Relaxed structures: Pm-3m VIr3(110) on Fm-3m HfN(100)

3 cells of VIr3(110) on 6 of HfN(100), with [1-11] along [011]; the film is strained by +2.9% and −3.0% in the plane and +0.2% along its normal. The learned potential PET-MAD placed the film on the substrate, for up to three pairs of terminations. DFT then relaxed up to 6 Å on each side of the interface, with the rest of the substrate held and the rest of the film rigid, and the same atoms of each slab alone.

The interface (36 Hf, 45 Ir, 36 N and 15 V atoms), relaxed in r2SCAN+rVV10:
132
Lattice="6.3839 0 0 0 9.5759 0 0 0 40.32" pbc="T T F"
N 0.007 0 7.292
N 3.199 0 7.292
N 0.007 3.192 7.292
N 3.199 3.192 7.292
N 0.007 6.384 7.292
N 3.199 6.384 7.292
Hf 1.601 1.596 7.493
Hf 4.793 1.596 7.493
Hf 1.601 4.788 7.493
Hf 4.793 4.788 7.493
Hf 1.601 7.98 7.493
Hf 4.793 7.98 7.493
N 1.6 1.595 9.631
N 4.792 1.595 9.631
N 1.6 4.787 9.631
N 4.792 4.787 9.631
N 1.6 7.979 9.631
N 4.792 7.979 9.631
Hf 0.002 3.191 9.652
Hf 3.194 3.191 9.652
Hf 0.002 6.383 9.652
Hf 3.194 6.383 9.652
Hf 0.002 9.575 9.652
Hf 3.194 9.575 9.652
N 0 0 11.904
N 3.192 0 11.904
Hf 1.596 1.596 11.904
Hf 4.788 1.596 11.904
N 0 3.192 11.904
N 3.192 3.192 11.904
Hf 1.596 4.788 11.904
Hf 4.788 4.788 11.904
N 0 6.384 11.904
N 3.192 6.384 11.904
Hf 1.596 7.98 11.904
Hf 4.788 7.98 11.904
Hf 3.195 3.19 14.139
N 1.603 4.784 14.136
N 4.789 4.79 14.133
Hf 3.193 -0.001 14.179
N 1.602 1.595 14.173
N 4.795 1.597 14.152
Hf 0.008 3.188 14.159
Hf 0.01 6.391 14.171
Hf 3.194 6.39 14.164
N 1.604 7.986 14.163
N 4.791 7.981 14.178
Hf 0.009 9.571 14.168
Hf 1.607 1.607 16.444
Hf 4.792 1.595 16.447
N 0.01 3.19 16.447
N 3.205 3.179 16.393
Hf 1.627 4.777 16.416
Hf 4.784 4.765 16.411
Hf 1.576 7.985 16.443
N 0.008 0.011 16.511
N 3.205 0.009 16.482
N 0.009 6.378 16.5
N 3.195 6.39 16.477
Hf 4.814 7.983 16.458
N 1.629 4.73 18.517
N 4.781 4.797 18.504
N 4.83 1.611 18.562
N 1.601 8.037 18.642
N 4.801 7.98 18.629
N 1.643 1.612 18.689
Hf 3.186 0.015 18.774
Hf 0.049 3.191 18.794
Hf 3.129 6.345 18.864
Hf 6.355 6.303 18.859
Hf 6.374 0.068 19.149
Hf 3.307 3.242 19.38
Ir 5.054 7.883 20.769
Ir 1.212 1.899 20.924
Ir 1.251 6.915 21.134
Ir 5.598 3.779 21.198
Ir 3.438 5.375 21.238
Ir 3.552 0.467 21.256
Ir 3.362 2.935 22.313
V 1.316 4.628 22.333
V 5.515 1.488 22.366
Ir 1.24 9.27 22.428
Ir 5.564 6.035 22.536
V 3.289 7.77 22.504
Ir 1.229 2.15 23.695
Ir 5.457 8.522 23.686
Ir 1.228 6.947 23.825
Ir 3.299 0.554 23.871
Ir 5.447 3.676 23.851
Ir 3.377 5.317 23.887
Ir 5.488 1.309 25.117
V 3.348 2.936 25.095
Ir 1.221 4.507 25.133
V 5.476 6.148 25.095
V 1.214 9.324 25.071
Ir 3.366 7.716 25.161
Ir 3.355 0.528 26.47
Ir 1.227 2.124 26.47
Ir 5.483 3.72 26.47
Ir 3.355 5.316 26.47
Ir 1.227 6.912 26.47
Ir 5.483 8.508 26.47
V 5.483 1.326 27.815
Ir 3.355 2.922 27.815
V 1.227 4.518 27.815
Ir 5.483 6.114 27.815
V 3.355 7.71 27.815
Ir 1.227 9.306 27.815
Ir 3.354 0.531 29.164
Ir 1.226 2.124 29.163
Ir 5.482 3.723 29.164
Ir 3.354 5.316 29.163
Ir 1.226 6.915 29.164
Ir 5.482 8.508 29.163
Ir 5.482 1.326 30.503
V 3.356 2.92 30.489
Ir 1.226 4.518 30.503
V 5.484 6.112 30.489
Ir 3.354 7.71 30.503
V 1.228 9.304 30.489
Ir 3.356 0.528 31.919
Ir 1.22 2.126 31.925
Ir 5.484 3.72 31.919
Ir 3.348 5.318 31.925
Ir 1.228 6.912 31.919
Ir 5.476 8.51 31.925
V 5.481 1.325 32.967
V 1.225 4.517 32.967
V 3.353 7.709 32.967
Ir 3.356 2.921 33.057
Ir 5.484 6.113 33.057
Ir 1.228 9.305 33.057

The strained slab of Pm-3m VIr3(110) alone (45 Ir and 15 V atoms), relaxed in r2SCAN+rVV10:
60
Lattice="6.3839 0 0 0 9.5759 0 0 0 25.6" pbc="T T F"
Ir 3.465 0.55 6.878
Ir 1.21 2.141 6.879
Ir 5.593 3.742 6.878
Ir 3.338 5.333 6.879
Ir 1.337 6.934 6.878
Ir 5.466 8.525 6.879
V 5.53 1.345 8.041
V 1.274 4.537 8.041
V 3.402 7.729 8.042
Ir 3.402 2.941 8.121
Ir 5.53 6.134 8.121
Ir 1.274 9.325 8.121
Ir 3.393 0.545 9.482
Ir 1.283 2.147 9.482
Ir 5.521 3.738 9.482
Ir 3.411 5.339 9.483
Ir 1.265 6.929 9.482
Ir 5.539 8.531 9.483
Ir 5.53 1.346 10.834
V 3.402 2.941 10.768
Ir 1.274 4.538 10.834
V 5.53 6.133 10.768
Ir 3.402 7.73 10.834
V 1.274 9.325 10.768
Ir 3.402 0.548 12.141
Ir 1.274 2.144 12.141
Ir 5.53 3.74 12.141
Ir 3.402 5.336 12.141
Ir 1.274 6.932 12.141
Ir 5.53 8.528 12.141
V 5.53 1.346 13.486
Ir 3.402 2.942 13.486
V 1.274 4.538 13.486
Ir 5.53 6.134 13.486
V 3.402 7.73 13.486
Ir 1.274 9.326 13.486
Ir 3.401 0.551 14.835
Ir 1.272 2.144 14.835
Ir 5.529 3.743 14.835
Ir 3.4 5.336 14.835
Ir 1.273 6.935 14.835
Ir 5.528 8.528 14.835
Ir 5.529 1.346 16.174
V 3.402 2.94 16.16
Ir 1.273 4.538 16.174
V 5.53 6.132 16.16
Ir 3.401 7.73 16.174
V 1.274 9.324 16.16
Ir 3.402 0.548 17.59
Ir 1.266 2.146 17.596
Ir 5.53 3.74 17.59
Ir 3.394 5.338 17.596
Ir 1.275 6.932 17.59
Ir 5.522 8.53 17.596
V 5.528 1.345 18.637
V 1.272 4.537 18.637
V 3.4 7.729 18.637
Ir 3.402 2.941 18.728
Ir 5.53 6.133 18.728
Ir 1.274 9.325 18.728

The interface (36 Hf, 45 Ir, 36 N and 15 V atoms), relaxed in r2SCAN+rVV10:
132
Lattice="6.3839 0 0 0 9.5759 0 0 0 40.32" pbc="T T F"
N 0.007 0 7.324
N 3.199 0 7.324
N 0.007 3.192 7.324
N 3.199 3.192 7.324
N 0.007 6.384 7.324
N 3.199 6.384 7.324
Hf 1.601 1.596 7.525
Hf 4.793 1.596 7.525
Hf 1.601 4.788 7.525
Hf 4.793 4.788 7.525
Hf 1.601 7.98 7.525
Hf 4.793 7.98 7.525
N 1.6 1.595 9.663
N 4.792 1.595 9.663
Hf 0.002 3.191 9.685
Hf 3.194 3.191 9.685
N 1.6 4.787 9.663
N 4.792 4.787 9.663
Hf 0.002 6.383 9.685
Hf 3.194 6.383 9.685
N 1.6 7.979 9.663
N 4.792 7.979 9.663
Hf 0.002 9.575 9.685
Hf 3.194 9.575 9.685
N 0 0 11.937
N 3.192 0 11.937
Hf 1.596 1.596 11.937
Hf 4.788 1.596 11.937
N 0 3.192 11.937
N 3.192 3.192 11.937
Hf 1.596 4.788 11.937
Hf 4.788 4.788 11.937
N 0 6.384 11.937
N 3.192 6.384 11.937
Hf 1.596 7.98 11.937
Hf 4.788 7.98 11.937
N 1.596 1.599 14.163
N 4.788 1.594 14.191
Hf 0 3.189 14.182
Hf 3.189 3.192 14.2
N 1.594 4.793 14.169
N 4.785 4.781 14.161
Hf 3.195 6.395 14.213
Hf 6.377 6.39 14.214
N 1.594 7.979 14.198
N 4.788 7.988 14.176
Hf 3.192 9.569 14.212
Hf 6.382 9.573 14.218
Hf 1.583 1.596 16.433
Hf 1.567 4.777 16.436
Hf 4.802 4.788 16.439
Hf 4.773 7.983 16.444
N 3.197 0.007 16.537
N 6.381 0.005 16.519
Hf 4.791 1.609 16.478
N 3.189 3.194 16.465
N 6.379 3.188 16.47
N 0.002 6.391 16.517
N 3.185 6.38 16.542
Hf 1.618 7.99 16.499
N 1.605 1.612 18.535
N 4.805 4.728 18.559
N 1.563 4.797 18.608
N 4.801 8.014 18.61
Hf 3.174 3.196 18.735
Hf 0.039 0.05 18.808
N 4.766 1.672 18.778
Hf 6.291 6.396 18.791
N 1.608 7.985 18.799
Hf 3.132 6.293 18.89
Hf 3.258 0.006 18.971
Hf 0.061 3.187 19.188
V 1.915 8.234 20.938
V 4.329 1.939 21.035
Ir 2.216 3.832 21.101
Ir 4.338 6.951 21.085
Ir 0.051 0.496 21.239
V 0.053 5.381 21.357
Ir 6.346 2.998 22.061
Ir 4.126 9.319 22.101
Ir 2.153 1.451 22.335
Ir 2.168 6.189 22.301
Ir 4.287 4.615 22.42
Ir 6.376 7.777 22.427
Ir 4.337 2.139 23.673
V 2.176 3.621 23.697
V 4.302 6.852 23.742
Ir 2.18 8.54 23.732
V 0.042 0.508 23.845
Ir 0.095 5.272 23.801
Ir 2.197 1.348 25.02
Ir 4.319 9.316 25.03
Ir 0.063 2.904 25.064
Ir 4.317 4.505 25.061
Ir 2.202 6.148 25.07
Ir 0.059 7.717 25.068
Ir 0.074 0.508 26.404
V 4.33 2.104 26.404
Ir 2.202 3.7 26.404
V 0.074 5.296 26.404
Ir 4.33 6.892 26.404
V 2.202 8.488 26.404
Ir 2.202 1.306 27.75
Ir 0.074 2.902 27.75
Ir 4.33 4.498 27.75
Ir 2.202 6.094 27.75
Ir 0.074 7.69 27.75
Ir 4.33 9.286 27.75
V 0.075 0.505 29.127
Ir 4.33 2.104 29.071
V 2.203 3.697 29.127
Ir 0.074 5.296 29.071
V 4.331 6.889 29.127
Ir 2.203 8.488 29.071
Ir 2.196 1.301 30.414
Ir 0.08 2.903 30.414
Ir 4.324 4.493 30.414
Ir 2.208 6.095 30.414
Ir 0.068 7.685 30.414
Ir 4.336 9.287 30.414
Ir 0.075 0.508 31.751
Ir 2.203 3.7 31.751
Ir 4.331 6.892 31.751
V 4.33 2.106 31.887
V 0.074 5.298 31.887
V 2.202 8.49 31.887
Ir 2.263 1.308 33.017
Ir 0.02 2.892 33.018
Ir 4.391 4.5 33.017
Ir 2.148 6.084 33.018
Ir 0.135 7.692 33.017
Ir 4.276 9.276 33.018

The strained slab of Pm-3m VIr3(110) alone (45 Ir and 15 V atoms), relaxed in r2SCAN+rVV10:
60
Lattice="6.3839 0 0 0 9.5759 0 0 0 25.6" pbc="T T F"
Ir 6.368 0.346 6.867
Ir 2.112 3.538 6.867
Ir 4.24 6.73 6.867
V 4.241 1.941 6.967
V 6.369 5.133 6.967
V 2.113 8.325 6.967
Ir 2.115 1.136 7.984
Ir 6.365 2.747 7.983
Ir 4.244 4.328 7.984
Ir 2.109 5.939 7.983
Ir 6.371 7.52 7.984
Ir 4.237 9.131 7.983
Ir 4.24 1.942 9.411
Ir 6.368 5.134 9.411
Ir 2.112 8.326 9.411
V 6.369 0.345 9.452
V 2.112 3.537 9.452
V 4.24 6.729 9.452
Ir 2.114 1.154 10.763
Ir 6.367 2.731 10.764
Ir 4.242 4.346 10.763
Ir 2.111 5.923 10.764
Ir 6.37 7.538 10.763
Ir 4.239 9.115 10.764
Ir 6.369 0.346 12.115
V 4.241 1.942 12.115
Ir 2.113 3.538 12.115
V 6.369 5.134 12.115
Ir 4.241 6.73 12.115
V 2.113 8.326 12.115
Ir 2.113 1.144 13.46
Ir 6.369 2.74 13.46
Ir 4.241 4.336 13.46
Ir 2.113 5.932 13.46
Ir 6.369 7.528 13.46
Ir 4.241 9.124 13.46
V 6.369 0.343 14.838
Ir 4.241 1.942 14.782
V 2.113 3.535 14.838
Ir 6.369 5.134 14.782
V 4.241 6.727 14.838
Ir 2.113 8.326 14.782
Ir 2.106 1.139 16.125
Ir 6.374 2.741 16.125
Ir 4.234 4.331 16.125
Ir 2.118 5.933 16.125
Ir 6.362 7.523 16.125
Ir 4.246 9.125 16.125
Ir 6.37 0.346 17.462
Ir 2.114 3.538 17.462
Ir 4.242 6.73 17.462
V 4.24 1.945 17.597
V 6.368 5.137 17.597
V 2.112 8.329 17.597
Ir 2.173 1.147 18.727
Ir 6.314 2.731 18.729
Ir 4.301 4.339 18.727
Ir 2.058 5.923 18.729
Ir 0.045 7.531 18.727
Ir 4.186 9.115 18.729
